Relaxed point defects in Nb2C2O9 (C2/m)

Each is one defect in a periodic cell, named by the atoms that it adds and removes. Nearby atoms may have rearranged, and its site needn't be the most stable one. Unless it was free, the lattice is the bulk crystal's, which may come from another functional.

One O vacancy (C10Nb10O44, charge +2), loosely relaxed in r2SCAN:
64
Lattice="-8.0699 3.0949 3.8545 -1.2178 -6.1897 7.7039 6.2432 3.0949 7.7013" pbc="T T T"
Nb -2.329 -0.077 3.29
O -2.365 1.988 3.342
O -0.604 -0.027 3.961
O -5.796 1.099 4.166
Nb 1.281 0.027 4.366
O -3.031 -0.008 5.283
O -6.475 3.033 5.998
O 1.213 0.126 6.163
O 1.948 3.029 6.95
O -5.178 -0.033 7.104
Nb -3.096 -0.026 7.125
O 4.141 1.117 7.214
Nb 3.868 3.116 7.174
O -3.091 1.992 7.259
O -3.223 -2.031 7.401
O -2.978 4.165 7.443
O -1.241 -0.108 7.541
C -3.621 3.085 7.65
C 3.67 0.035 7.715
C -3.882 -3.04 7.806
C -6.253 0.016 7.776
C 0.927 3.079 7.807
O 0.713 -2.051 7.941
O -6.895 -1.043 8.117
O -6.782 1.121 8.128
Nb 0.547 -0.078 8.205
O 0.387 2.01 8.176
O -4.758 3.109 8.235
O 2.62 0.042 8.439
O -4.886 -2.946 8.593
O 4.287 3.033 9.127
O -3.429 0.11 9.252
O 0.383 -0.105 10.007
O -7.331 -3.029 10.131
O 1.841 2.95 10.664
O -5.664 -0.037 10.819
O 1.712 -3.102 11.023
O -3.434 -2.006 11.083
O 3.738 -1.117 11.13
Nb -3.591 0.084 11.05
O 3.848 1.046 11.14
O -3.76 2.056 11.316
C -3.974 -3.075 11.453
C -6.714 -0.029 11.543
C 3.208 -0.013 11.482
C 0.836 3.042 11.45
C 0.576 -3.078 11.608
O -1.804 0.113 11.716
O -0.067 -4.158 11.814
O 0.177 2.033 11.856
O 0.045 -1.986 11.999
O -7.186 -1.11 12.045
Nb -6.915 -3.112 12.081
Nb 0.052 0.032 12.136
O 2.132 0.035 12.154
O -4.995 -3.026 12.308
O -4.26 -0.123 13.093
O 3.43 -3.03 13.26
O -0.014 0.012 13.976
Nb -4.327 -0.021 14.893
O 2.749 -1.097 15.09
O -2.441 0.028 15.297
O -0.68 -1.983 15.917
Nb -0.716 0.081 15.969

One O vacancy (C10Nb10O44, charge +1, atomic moments summing to 0.9 μB), loosely relaxed in r2SCAN:
64
Lattice="-8.0699 3.0949 3.8545 -1.2178 -6.1897 7.7039 6.2432 3.0949 7.7013" pbc="T T T"
Nb -2.332 -0.055 3.266
O -2.423 1.996 3.319
O -0.612 -0.036 3.965
O -5.714 1.084 4.213
Nb 1.259 0.021 4.362
O -3.027 -0.037 5.272
O -6.552 3.026 5.986
O 1.188 0.138 6.162
O 1.955 2.97 6.959
O -5.189 -0.055 7.124
Nb -3.108 -0.03 7.114
O 4.143 1.101 7.182
O -3.111 1.988 7.233
Nb 3.887 3.121 7.172
O -3.221 -2.031 7.394
O -1.252 -0.124 7.529
O -2.958 4.157 7.459
C -3.624 3.087 7.636
C 3.654 0.043 7.704
C -3.909 -3.023 7.798
C -6.258 0.003 7.815
C 0.946 3.061 7.813
O 0.746 -2.042 7.928
O -6.897 -1.045 8.176
Nb 0.532 -0.074 8.206
O -6.777 1.116 8.16
O 0.355 2.015 8.182
O -4.765 3.125 8.208
O 2.61 0.076 8.438
O -4.882 -2.906 8.62
O 4.339 3.057 9.09
O -3.398 0.101 9.258
O 0.351 -0.097 10.002
O -7.383 -3.05 10.166
O 1.837 2.911 10.639
O -5.655 -0.073 10.819
O 1.72 -3.121 11.049
O -3.399 -2.009 11.077
O 3.733 -1.112 11.1
Nb -3.579 0.078 11.058
O 3.852 1.049 11.083
O -3.792 2.045 11.328
C -3.99 -3.055 11.445
C 3.213 0.001 11.444
C 0.863 3.028 11.46
C 0.578 -3.084 11.62
C -6.7 -0.04 11.553
O -1.798 0.128 11.73
O -0.088 -4.154 11.797
O 0.175 2.036 11.864
O 0.065 -1.986 12.025
Nb -6.933 -3.116 12.091
O -7.189 -1.097 12.075
Nb 0.06 0.033 12.142
O 2.144 0.059 12.134
O -5 -2.965 12.298
O -4.237 -0.134 13.099
O 3.505 -3.021 13.277
O -0.017 0.042 13.981
Nb -4.307 -0.015 14.9
O 2.668 -1.078 15.045
O -2.433 0.041 15.291
O -0.621 -1.99 15.94
Nb -0.71 0.059 15.982

One Nb vacancy (C10Nb9O45, charge -5), loosely relaxed in r2SCAN:
64
Lattice="-8.0699 3.0949 3.8545 -1.2178 -6.1897 7.7039 6.2432 3.0949 7.7013" pbc="T T T"
O -2.653 1.956 3.321
Nb -2.485 -0.011 3.356
O -0.681 0.059 4.012
Nb 1.245 0.016 4.126
O 1.271 2.062 4.407
O -3.654 3.031 5.028
O -2.951 0.17 5.438
O 1.246 -0.061 6.294
O -6.393 3.111 6.297
O -5.126 0.294 7.029
O -3.199 -1.977 7.11
O 2.246 3.151 7.227
Nb -3.052 0.031 7.254
O -2.859 -4.115 7.384
C -3.621 -3.111 7.558
O -6.756 -1.074 7.635
C -6.235 0.089 7.623
O -2.973 4.181 7.598
O -1.232 -0.148 7.741
C 3.75 0.044 7.658
O -2.884 2.014 7.658
C 1.093 -3.14 7.827
C 1.13 3.127 7.792
C -3.566 3.083 7.882
O 0.276 -4.021 7.969
O 0.461 2.046 7.997
Nb 0.695 -0.007 8.075
O -4.716 -3.19 8.176
O -6.889 1.039 8.182
O 0.906 -1.934 8.355
O -4.71 3.045 8.415
O 2.79 0.259 8.471
O -3.694 -0.131 9.238
O 4.112 2.958 9.248
O -6.626 -2.773 9.859
O 0.575 0.208 10.022
O 1.654 -3.256 10.82
O 1.779 2.819 10.866
O 3.649 -1.073 11.005
O -5.847 -0.159 11.001
O -3.647 4.093 11.002
Nb -3.848 -0.1 11.095
O -3.676 -2.077 11.165
O -3.953 1.947 11.2
O 3.882 1.048 11.405
C 0.589 -3.126 11.504
O -1.94 0.077 11.462
C 0.63 3.059 11.495
O 0.09 4.141 11.51
O -0.026 -2.013 11.596
C 3.169 -0.012 11.559
C -4.205 -3.154 11.722
Nb -0.075 0.044 11.898
O 0.104 2.004 12.11
O 2.106 -0.034 12.235
O 3.042 -2.937 13.017
O -4.143 -0.126 13.154
O -0.147 -0.223 13.724
Nb 3.344 -3.097 14.911
Nb -4.316 -0.001 15.014
O -2.514 0.125 15.531
O -0.673 -1.981 15.918
Nb -0.572 0.037 15.858
O -3.012 -0.105 18.832

One C vacancy (C9Nb10O45, charge -4), loosely relaxed in r2SCAN:
64
Lattice="-8.0699 3.0949 3.8545 -1.2178 -6.1897 7.7039 6.2432 3.0949 7.7013" pbc="T T T"
Nb -2.522 -0.019 3.428
O -2.583 2.005 3.361
O -0.65 0.069 3.955
Nb 1.227 -0.021 4.283
O -3.128 0.123 5.383
O 1.281 0.113 6.124
O -6.298 2.769 6.218
O 2.296 2.971 7.071
O -3.06 -2.045 7.181
Nb 4.392 3.078 7.23
Nb -2.964 0.016 7.271
O -5.117 0.071 7.334
O -2.932 2.075 7.347
O -3.259 -4.195 7.428
O -1.136 -0.081 7.404
C -3.71 -3.024 7.687
C 3.72 0.068 7.662
C -3.676 3.065 7.664
O 6.179 3.069 7.68
O -6.956 -1.091 7.809
C -6.29 0.01 7.802
C 1.222 3.073 7.772
O 0.442 2.122 7.983
O 0.947 -1.861 8.104
Nb 0.716 -0.155 8.171
O -6.913 1.043 8.245
O -4.719 -2.836 8.44
O -4.705 2.944 8.383
O 0.338 -4.271 8.541
O 2.764 0.319 8.471
O -3.167 -0.015 9.235
O 3.921 2.976 9.292
O -7.02 -2.906 9.977
O 0.389 0.113 10.054
O -5.583 -0.467 10.443
O 1.698 2.927 10.837
O 1.726 -2.829 10.925
Nb -3.978 -0.046 10.976
O -4.068 1.988 11.113
O -3.6 4.111 11.091
O 3.959 -1.079 11.237
O -3.488 -2.044 11.333
O 3.859 1.078 11.385
C -4.237 -3.065 11.53
C 0.604 -3.026 11.492
C 3.266 -0.046 11.609
C 0.628 3.073 11.569
O 0.189 -4.218 11.719
O 0.042 4.165 11.67
O -0.158 -2.066 11.832
O -1.88 0.139 11.756
Nb -0.114 0.023 11.992
Nb -7.444 -2.852 12.083
O -5.324 -2.995 12.176
O 2.152 -0.142 12.162
O 0.158 2.033 12.176
O 3.296 -3.089 13.089
O -4.254 0.05 13.066
O 0.02 -0.158 13.896
O -4.507 -1.978 14.934
Nb -4.287 0.016 14.882
O -2.434 -0.166 15.335
Nb -0.578 0.007 15.848
O -0.299 -1.955 15.987

One interstitial O atom (C10Nb10O46, charge -2), loosely relaxed in r2SCAN:
66
Lattice="-8.0699 3.0949 3.8545 -1.2178 -6.1897 7.7039 6.2432 3.0949 7.7013" pbc="T T T"
Nb -2.495 -0.129 3.343
O -2.436 1.979 3.522
O -0.6 -0.076 3.785
Nb 1.212 -0.034 4.302
O 1.141 2.012 4.254
O -1.859 -3.127 5.196
O -2.962 -0.088 5.411
O 1.108 -0.025 6.137
O -6.265 3.183 6.156
O -5.134 -0.194 7.025
O 2.301 3.131 6.983
Nb -3.033 0 7.245
O 4.415 1.113 7.289
O -3.225 1.995 7.256
O -3.023 4.16 7.402
O -3.119 -4.161 7.471
O -2.991 -1.99 7.592
O -1.201 -6.152 7.714
C -6.199 -0.069 7.703
O -1.183 0.068 7.717
C -3.688 3.125 7.688
C 1.247 3.113 7.688
C -3.669 -3.053 7.801
O -6.686 1.078 7.988
O 0.686 -1.993 8.086
O -6.87 -1.078 8.104
O 0.7 2.019 8.06
Nb 0.677 0.005 8.203
O 2.751 0.007 8.272
O -4.808 -3.026 8.357
O -4.756 3.159 8.39
O -3.571 0.123 9.247
O 3.818 3.096 9.2
O -6.936 -3.163 10.027
O 0.601 0.029 10.015
O 1.64 -3.301 10.849
O -5.716 0.084 10.863
O 1.65 3.21 10.897
O -3.676 -2.035 11.069
O 3.584 -1.156 11.061
Nb -3.511 -0.008 11.096
O 3.632 1.102 11.071
O -3.544 2.037 11.302
C -4.236 -3.116 11.487
C -6.782 0.041 11.524
O -1.707 -0.044 11.47
C -4.198 3.111 11.523
C 0.6 -3.165 11.573
C 0.608 3.14 11.618
O -7.372 -1.06 11.833
O 0.156 -2.018 11.92
Nb -7.409 -3.049 12.032
C 3.552 -0.004 11.991
O 0.077 2.025 11.955
O 0.003 4.196 12.022
Nb 0.273 0.001 12.097
O -5.323 -3.068 12.169
O 2.13 0.018 12.376
O -4.153 -0.113 13.047
O 3.224 -3.034 13.095
O -0.191 0.003 13.883
Nb 3.198 -3.039 14.925
Nb -4.364 0.089 14.879
O -2.502 0.012 15.469
O -0.577 -2.01 15.745
Nb -0.68 0.001 15.875

One interstitial O atom (C10Nb10O46, charge -1, atomic moments summing to 0.8 μB), loosely relaxed in r2SCAN:
66
Lattice="-8.0699 3.0949 3.8545 -1.2178 -6.1897 7.7039 6.2432 3.0949 7.7013" pbc="T T T"
Nb -2.466 -0.053 3.363
O -2.435 1.994 3.555
O -0.597 -0.068 3.803
Nb 1.236 -0.032 4.324
O 1.15 2.015 4.275
O -1.883 -2.986 5.081
O -2.946 -0.1 5.407
O 1.117 -0.036 6.14
O -6.278 3.187 6.166
O -5.135 -0.18 7.023
O 2.311 3.152 7.009
Nb -3.037 -0.004 7.241
O -3.221 2.001 7.245
O 4.388 1.104 7.337
O -3.074 -4.153 7.385
O -3 4.163 7.411
O -3.002 -1.988 7.577
O -1.204 -6.172 7.716
C 1.277 -3.054 7.682
C -6.191 -0.065 7.716
O -1.198 0.071 7.73
C -3.676 3.124 7.686
C 1.242 3.114 7.692
C -3.655 -3.073 7.763
O -6.693 1.079 7.996
O 0.648 -2.004 8.079
O -6.839 -1.079 8.143
O 0.715 2.012 8.062
Nb 0.662 0.004 8.196
O -4.786 -3.089 8.334
O 2.739 -0.043 8.295
O -4.741 3.168 8.389
O -3.586 0.127 9.249
O 3.836 3.13 9.232
O -6.916 -3.179 10.024
O 0.602 0.021 10.015
O 1.663 -3.331 10.863
O -5.708 0.102 10.899
O 1.678 3.165 10.917
O 3.668 1.071 11.017
O -3.693 -2.025 11.068
O 3.521 -1.155 11.08
Nb -3.542 0.003 11.087
O -3.535 2.029 11.32
C -4.247 -3.094 11.511
O -1.715 -0.06 11.469
C 0.623 -3.174 11.584
C -4.211 3.088 11.554
C 0.619 3.124 11.62
O -7.372 -1.071 11.814
C 3.39 0.002 11.834
O 0.2 -2.016 11.923
O 0.05 2.021 11.933
Nb -7.417 -3.061 12.036
O 0.041 4.193 12.026
Nb 0.192 0.001 12.081
O -5.321 -3.056 12.198
O 2.125 0.06 12.367
O 3.249 -3.061 13.103
O -4.134 -0.105 13.068
O -0.177 0.02 13.873
Nb 3.191 -3.064 14.926
Nb -4.336 0.053 14.893
O -2.486 0.05 15.473
O -0.614 -2.017 15.723
Nb -0.656 -0.008 15.886

One interstitial C atom (C11Nb10O45, charge +4), loosely relaxed in r2SCAN:
66
Lattice="-8.0699 3.0949 3.8545 -1.2178 -6.1897 7.7039 6.2432 3.0949 7.7013" pbc="T T T"
O -0.101 0.086 0.761
C -0.807 -0.013 1.836
O -0.451 -0.046 3.069
O -2.307 1.967 3.35
Nb -2.772 0.002 3.713
Nb 1.395 -0.009 4.301
O -2.727 0.032 5.482
O 0.864 -0.038 6.015
O -5.918 3.186 6.167
O -5.111 -0.121 6.914
O 2.318 3.11 6.982
O 4.452 1.19 7.271
O -3.237 2.027 7.377
O -3.191 -4.185 7.493
O -3.056 -2.011 7.496
Nb -3.091 0.008 7.543
O -3.082 4.203 7.451
C -6.193 -0.018 7.576
C 1.273 -3.001 7.687
C 1.184 3.137 7.677
C -3.718 -3.05 7.828
C -3.684 3.141 7.782
O -1.26 0.056 7.888
O -6.698 1.131 7.862
O 0.609 2.055 7.942
O -6.848 -1.034 7.993
O 0.636 -1.968 8.089
O 2.702 0.104 8.116
Nb 0.642 0.027 8.205
O -4.809 -3.002 8.474
O -4.737 3.193 8.565
O -3.728 0.082 9.279
O 4.158 3.022 9.328
O -7.256 -3.068 9.987
O 0.651 0.118 10.009
O -5.739 0.158 10.858
O 1.726 -3.146 11.027
O -3.537 -2.01 11.042
O 3.724 -1.055 11.013
O 1.627 3.173 11.038
Nb -3.625 0.081 11.205
O 3.726 1.131 11.152
C -4.079 -3.1 11.341
O -3.554 2.095 11.31
O -1.799 0.028 11.544
C 3.178 0.002 11.472
C -4.203 3.184 11.471
C 0.573 -3.122 11.565
C 0.439 3.155 11.682
O -0.06 -4.202 11.839
O 0.007 -2.012 11.853
O -7.306 -1.047 11.881
O -5.222 -3.131 11.97
O -0.066 2.053 11.966
O -0.087 4.261 11.961
Nb -7.163 -2.989 12.067
Nb 0.075 -0.029 12.057
O 2.15 -0.023 12.224
O -4.305 -0.139 13.014
O 3.516 -2.918 13.093
O -0.011 -0.005 13.859
Nb 3.022 -3.018 14.795
Nb -4.287 0.017 14.868
O -2.436 0.037 15.203
O -0.516 -1.958 15.76
Nb -0.649 0.075 15.885

O in place of one Nb atom (C10Nb9O46, charge +1, atomic moments summing to 3.5 μB), loosely relaxed in r2SCAN:
65
Lattice="-8.0699 3.0949 3.8545 -1.2178 -6.1897 7.7039 6.2432 3.0949 7.7013" pbc="T T T"
O 0.054 0.029 0.128
O 0.296 -0.412 1.446
Nb -2.445 -0.012 3.403
O -2.664 2.029 3.631
O -0.655 0.069 4.007
O 1.24 1.99 4.227
O -5.898 1.089 4.264
Nb 1.234 -0.027 4.361
O -3.13 -0.117 5.354
O -6.794 3.349 5.837
O 1.3 -0.127 6.154
O 2.347 3.001 7.031
O -5.124 -0.054 7.168
Nb -3.054 -0.037 7.192
O -3.049 1.981 7.22
O -3.036 -2.022 7.425
O -2.958 4.15 7.39
O -1.166 -0.056 7.506
O 4.413 1.116 7.514
C -3.628 3.08 7.51
C -3.662 -3.098 7.708
C -6.258 -0.014 7.739
C 1.235 3.067 7.678
C 3.79 0.044 7.807
O -6.897 1.109 7.83
O -4.838 3.087 7.932
O 0.605 1.991 7.972
O 0.728 -2.057 8.125
O -6.83 -1.045 8.204
Nb 0.607 0.001 8.196
O -4.695 -3.099 8.441
O 2.692 0.044 8.444
O -3.38 0.102 9.269
O 3.951 3.264 9.289
O 0.39 -0.007 9.98
O -6.864 -3.194 10.069
O -5.719 0.131 10.701
O 1.676 2.97 10.727
O 1.767 -3.161 11.015
O 3.824 1.086 11.047
O -3.812 -1.981 11.054
O 3.796 -1.087 11.148
Nb -3.593 0.084 11.087
O -7.486 -1.015 11.298
C -6.817 0.081 11.327
O -3.709 2.048 11.295
C 3.225 0.013 11.43
C 0.686 3.03 11.519
C 0.676 -3.131 11.647
C -4.298 -3.001 11.621
O -1.814 -0.043 11.691
O -0.017 2.045 11.887
O 0.136 -2.026 12.024
Nb 0.066 -0.035 12.107
O 2.135 0.069 12.082
O -5.207 -2.884 12.508
O 3.456 -3.129 13.145
O -4.244 -0.078 13.066
O 0.082 0.105 13.888
Nb 3.149 -3.072 14.927
O 3.087 -1.08 14.933
Nb -4.191 -0.016 14.908
O -2.379 0.013 15.336
O -0.507 -2.022 15.701
Nb -0.536 0.004 16.032

O in place of one Nb atom (C10Nb9O46, charge +3, atomic moments summing to 3.4 μB), loosely relaxed in r2SCAN:
65
Lattice="-8.0699 3.0949 3.8545 -1.2178 -6.1897 7.7039 6.2432 3.0949 7.7013" pbc="T T T"
O 0.05 -0.002 0.109
O 0.322 0.536 1.395
Nb -2.401 -0.074 3.439
O -2.698 1.972 3.437
O -0.596 0.108 3.975
O 1.355 1.945 4.154
Nb 1.265 -0.031 4.342
O -3.021 0.004 5.42
O -6.751 3.01 5.807
O 1.266 -0.079 6.172
O -5.11 0.133 7.046
O 2.277 3.162 7.139
Nb -3.061 -0.018 7.238
O 4.294 1.088 7.303
Nb 4.332 3.109 7.268
O -3.157 -2.011 7.42
O -2.913 1.995 7.405
O -3.011 4.171 7.489
O -3.119 -4.182 7.574
C -6.251 0.039 7.584
C -3.592 3.048 7.611
O -1.16 -0.04 7.682
C -3.702 -3.084 7.844
O 0.427 -2.166 7.819
O -6.817 -1.087 7.783
O -6.92 1.083 7.933
C 1.234 3.123 7.872
O -4.826 2.974 7.956
Nb 0.647 0.009 8.102
O 0.666 1.991 8.126
O 0.686 4.181 8.334
O 2.724 -0.096 8.367
O -4.799 -3.043 8.519
O -3.54 0.027 9.293
O 3.953 2.976 9.324
O 0.614 -0.146 10.005
O -6.74 -1.974 10.197
O -7.595 -1.039 10.594
O 1.797 -3.165 10.832
O 1.72 2.808 10.806
O -5.658 0.105 11.013
Nb -3.558 0.05 11.112
O -3.694 -2.024 11.182
O 3.804 -1.119 11.222
C -6.876 0.096 11.169
O 3.898 1.047 11.345
O -3.582 2.018 11.278
C 0.74 -3.169 11.533
O -1.704 -0.09 11.497
C 0.66 2.922 11.499
C -4.233 -3.085 11.606
C 3.271 -0.035 11.613
C -4.258 3.076 11.564
O 0.246 4.127 11.616
O 0.184 -2.084 11.932
Nb 0.137 -0.114 11.865
O 0.024 1.95 12.01
O 2.161 -0.01 12.253
O -5.134 -3.012 12.513
O 3.28 -3.033 13.171
O -3.964 -0.066 13.173
O -0.119 -0.192 13.882
Nb -4.211 -0.029 14.972
Nb -0.53 0.002 15.631
O -2.399 -0.019 15.662

O in place of one Nb atom (C10Nb9O46, charge -1), loosely relaxed in r2SCAN:
65
Lattice="-8.0699 3.0949 3.8545 -1.2178 -6.1897 7.7039 6.2432 3.0949 7.7013" pbc="T T T"
O -0.179 -0.024 0.891
Nb -2.658 0.026 3.367
O -2.525 1.989 3.36
O -0.725 -0.074 3.729
Nb 1.092 -0.022 4.227
O -6.906 3.049 4.56
O -3.674 3.042 4.98
O -2.855 0.114 5.446
O -6.286 3.063 5.66
O 1.058 -0.05 6.017
O 2.385 3.098 6.869
O -5.057 0.009 7.008
O -2.881 -2.027 7.233
Nb -2.971 0.045 7.272
Nb 4.354 3.123 7.287
O -3.045 -4.192 7.536
C -6.192 0.011 7.573
O -3.023 2.034 7.569
O -2.992 4.209 7.572
O 0.225 -3.919 7.742
C 1.142 -3.102 7.671
C -3.544 -3.012 7.69
O -6.845 1.114 7.738
C -3.665 3.133 7.694
C 1.334 3.112 7.657
O -1.145 -0.003 7.778
O 0.664 2.048 7.821
O -6.783 -1.046 7.958
O -4.903 3.144 7.994
O 0.938 -1.899 8.213
Nb 0.716 0.024 8.229
O 2.779 0.214 8.245
O -4.643 -2.866 8.3
O -3.6 -0.097 9.236
O 3.64 2.94 9.224
O -6.749 -3.042 10.047
O 0.641 0.223 10.022
O -5.776 -0.181 10.963
O -3.578 4.19 11.011
O 1.819 -3.117 11.113
Nb -3.713 -0.087 11.071
O -3.802 2.004 11.071
O 1.553 3.303 11.063
O -3.61 -2.034 11.222
O 3.902 -1.034 11.189
O 3.464 1.107 11.306
C 0.592 -3.122 11.431
C -4.233 3.148 11.402
O -1.85 0.096 11.505
O -0.062 -4.235 11.567
O -0.085 -2.055 11.594
C 3.126 -0.091 11.596
C 0.416 3.073 11.637
C -4.144 -3.13 11.728
O -0.538 3.859 11.672
Nb -0.012 -0.039 12.069
O 0.28 1.902 12.226
O 2.085 -0.354 12.275
O -4.104 0.005 13.15
O 3.589 -2.95 13.256
O -0.107 -0.294 13.838
Nb -4.141 0.022 14.976
O -2.342 -0.019 15.442
O -0.261 -2.019 15.928
Nb -0.464 0.035 16.017

O in place of one Nb atom (C10Nb9O46, charge -3), loosely relaxed in r2SCAN:
65
Lattice="-8.0699 3.0949 3.8545 -1.2178 -6.1897 7.7039 6.2432 3.0949 7.7013" pbc="T T T"
O 0.824 0.195 2.266
O -2.698 1.994 3.448
Nb -2.609 0.028 3.463
Nb 1.059 0.002 4.281
O -0.824 0.084 4.289
O 1.291 2.032 4.423
O -6.752 3.221 4.821
O -3.876 3.086 5.025
O -3.207 0.136 5.47
O 1.329 -0.183 6.104
O 0.102 -3.399 6.706
C 1.08 -2.901 7.22
O -3.069 -2.017 7.184
O 2.538 3.063 7.186
Nb -3.012 0.017 7.288
O -5.092 0.113 7.353
Nb 4.623 3.105 7.375
O -1.12 -0.068 7.508
O -2.94 -4.154 7.588
O -2.952 2.014 7.608
O -3.077 4.178 7.61
C -3.584 -3.062 7.719
C -6.306 0.016 7.707
C -3.694 3.061 7.665
C 1.376 3.078 7.721
O -6.864 -1.124 7.84
O 0.666 2.014 7.784
O -4.942 2.987 7.818
O -7.029 1.059 7.884
Nb 0.711 -0.024 8.145
O 0.96 -1.966 8.191
O -4.659 -2.99 8.386
O 2.792 0.254 8.422
O -3.336 -0.134 9.328
O 4.146 2.976 9.392
O 0.449 0.153 9.941
O -6.747 -2.984 10.035
O 1.685 2.956 10.729
O -5.745 -0.089 10.773
O -0.44 3.67 10.863
O 1.754 -3.096 11.112
Nb -3.742 -0.077 11.127
O 3.933 -1.075 11.187
O -3.894 1.983 11.169
C 0.449 2.922 11.202
O -3.517 4.135 11.16
O -3.73 -2.034 11.295
O 3.723 1.086 11.425
C -4.248 3.156 11.54
O -9.056 -3.064 11.648
C 0.598 -3.093 11.635
C 3.221 -0.078 11.583
O -0.118 -2.031 11.673
O -1.892 0.111 11.716
C -4.315 -3.111 11.796
O 2.096 -0.271 12.13
Nb -0.014 0.007 12.062
O 0.264 1.958 12.113
O 3.48 -2.977 13.249
O -4.208 -0.052 13.194
O 0.024 -0.204 13.842
Nb -4.196 -0.023 15.028
O -2.375 -0.102 15.429
O -0.359 -2.037 15.869
Nb -0.497 -0.011 16.01

O in place of one Nb atom (C10Nb9O46, charge -5), loosely relaxed in r2SCAN:
65
Lattice="-8.0699 3.0949 3.8545 -1.2178 -6.1897 7.7039 6.2432 3.0949 7.7013" pbc="T T T"
O 0.007 0.005 0.19
Nb -2.651 0.03 3.373
O -2.654 2.006 3.467
O -0.726 0.02 3.706
Nb 1.119 -0.016 4.281
O 1.132 2.04 4.305
O -2.96 0.06 5.437
O 1.047 -0.176 6.136
O -4.671 3.029 6.166
O -6.074 3.126 6.339
O -0.028 -3.328 6.786
O 2.308 3.108 6.928
O -5.202 0.222 7.133
O -3.305 -1.964 7.163
C 0.98 -2.856 7.275
Nb -3.095 0.095 7.288
O -2.988 -4.094 7.509
O -3.14 2.002 7.509
C -4.003 3.067 7.487
O -3.229 4.195 7.537
C 3.749 0.093 7.621
C 1.243 3.092 7.591
C -3.697 -3.054 7.699
C -6.34 0.029 7.667
O -1.253 -0.098 7.752
O 0.547 2.013 7.768
O -6.776 -1.148 7.894
O -7.12 1.006 7.946
Nb 0.624 0.026 8.171
O 0.906 -1.925 8.254
O 2.702 0.294 8.334
O -4.733 -3.094 8.44
O -4.919 3.011 8.454
O 3.773 3.039 9.233
O -3.563 -0.122 9.307
O -6.928 -3.045 10.045
O 0.494 0.237 9.994
O -0.646 3.41 10.689
O -5.869 -0.077 10.787
O 1.571 3.158 10.893
O 1.652 -3.122 11.051
O 3.832 -1.069 11.069
O -3.599 4.161 11.093
Nb -3.844 -0.049 11.163
O -3.952 2.002 11.165
C 0.326 2.89 11.198
O -3.79 -2.017 11.26
O 3.547 1.091 11.252
C 0.495 -3.096 11.55
C 3.119 -0.101 11.493
O -0.198 -2.009 11.579
O -1.947 0.117 11.633
C -3.454 -3.139 11.867
Nb -0.078 0.004 12.045
O 2.044 -0.295 12.146
O 0.204 1.959 12.164
O -2.818 -3.203 12.904
O 3.446 -2.899 13.13
O -4.298 -0.021 13.141
O -0.04 -0.21 13.827
Nb 3.388 -3.047 15.041
Nb -4.258 -0.101 15.054
O -2.405 -0.079 15.332
O -0.475 -2.049 15.851
Nb -0.56 -0.044 16.019

O in place of one Nb atom (C10Nb9O46, charge +2, atomic moments summing to 2.6 μB), loosely relaxed in r2SCAN:
65
Lattice="-8.0699 3.0949 3.8545 -1.2178 -6.1897 7.7039 6.2432 3.0949 7.7013" pbc="T T T"
O 0.056 0.015 0.098
O 0.329 0.615 1.372
Nb -2.423 -0.023 3.432
O -2.601 1.961 3.539
O -0.581 0.054 3.988
O -5.905 1.01 4.328
Nb 1.254 0.007 4.358
O -2.936 -0.078 5.453
O -6.777 3.093 5.826
O 1.275 -0.008 6.191
O -5.08 0.011 7.069
O 2.281 3.123 7.151
Nb -3.028 -0.028 7.263
O 4.322 1.036 7.35
Nb 4.344 3.048 7.279
O -2.937 4.164 7.334
O -3.043 -2.046 7.444
O -3.002 1.985 7.353
O -3.154 -4.22 7.517
C -3.596 3.097 7.537
C -6.238 0.022 7.577
O -6.919 -1.052 7.713
O -1.129 0.022 7.737
C -3.668 -3.094 7.813
O 0.394 -2.152 7.773
O -4.814 3.129 7.934
C 1.263 3.118 7.92
O -6.803 1.114 7.959
Nb 0.684 -0.003 8.129
O 0.715 1.998 8.248
O 2.749 -0.183 8.358
O -4.779 -3.002 8.47
O -3.52 -0.044 9.309
O 3.97 2.981 9.318
O 0.645 -0.233 10.003
O -6.697 -1.879 10.062
O -7.586 -1.013 10.552
O 1.794 -3.26 10.84
O 1.784 2.862 10.898
O -5.669 0.169 10.984
Nb -3.575 -0.078 11.126
C -6.888 0.125 11.119
O -3.55 1.958 11.232
O -3.849 -2.039 11.335
O 3.71 -1.123 11.335
O 3.97 1.037 11.309
C -4.485 -3.156 11.523
O -1.706 -0.188 11.506
C 0.752 -3.165 11.566
C 3.264 0.038 11.647
C -4.223 2.995 11.558
C 0.726 2.987 11.607
O 0.033 -4.184 11.847
O -5.665 -3.175 11.94
Nb 0.137 -0.063 11.858
O 0.001 1.938 11.866
O 0.345 -2.045 12.026
O 2.156 0.167 12.278
O 3.277 -3.153 13.178
O -3.974 0.049 13.182
O -0.131 -0.164 13.88
Nb -4.224 0.006 14.981
Nb -0.531 0.023 15.628
O -2.395 -0.025 15.669
O -0.49 -1.991 16.057
